Relaxed surfaces of FrSiNO (Cmce)

Miller indices refer to the conventional cell with roughly a = 5.4 Å, b = 14.0 Å, c = 7.9 Å. A slab's termination, or an adsorbate's site, needn't be the most stable one. Unless it was free, the lattice is the bulk crystal's, which may come from another functional.

A (010) slab (8 Fr, 8 N, 8 O and 8 Si atoms), relaxed in r2SCAN+rVV10:
32
Lattice="5.2553 0 0 0 7.7639 0 0 0 30.0633" pbc="T T F"
Fr 2.628 4.313 8.438
Fr 0 7.333 8.438
N 0 4.439 9.891
N 2.628 7.206 9.891
O 1.314 1.941 10.07
O 3.941 1.941 10.07
Si 2.628 1.033 10.578
Si 0 2.849 10.578
Si 0 4.921 11.541
Si 2.628 6.725 11.541
O 1.314 5.823 12.055
O 3.941 5.823 12.055
N 2.628 0.551 12.226
N 0 3.331 12.226
Fr 0 0.483 13.642
Fr 2.628 3.398 13.642
Fr 0 4.365 16.421
Fr 2.628 7.28 16.421
N 2.628 4.433 17.838
N 0 7.213 17.838
O 1.314 1.941 18.008
O 3.941 1.941 18.008
Si 0 1.039 18.522
Si 2.628 2.843 18.522
Si 2.628 4.915 19.485
Si 0 6.731 19.485
O 1.314 5.823 19.994
O 3.941 5.823 19.994
N 0 0.557 20.172
N 2.628 3.325 20.172
Fr 2.628 0.431 21.626
Fr 0 3.451 21.626
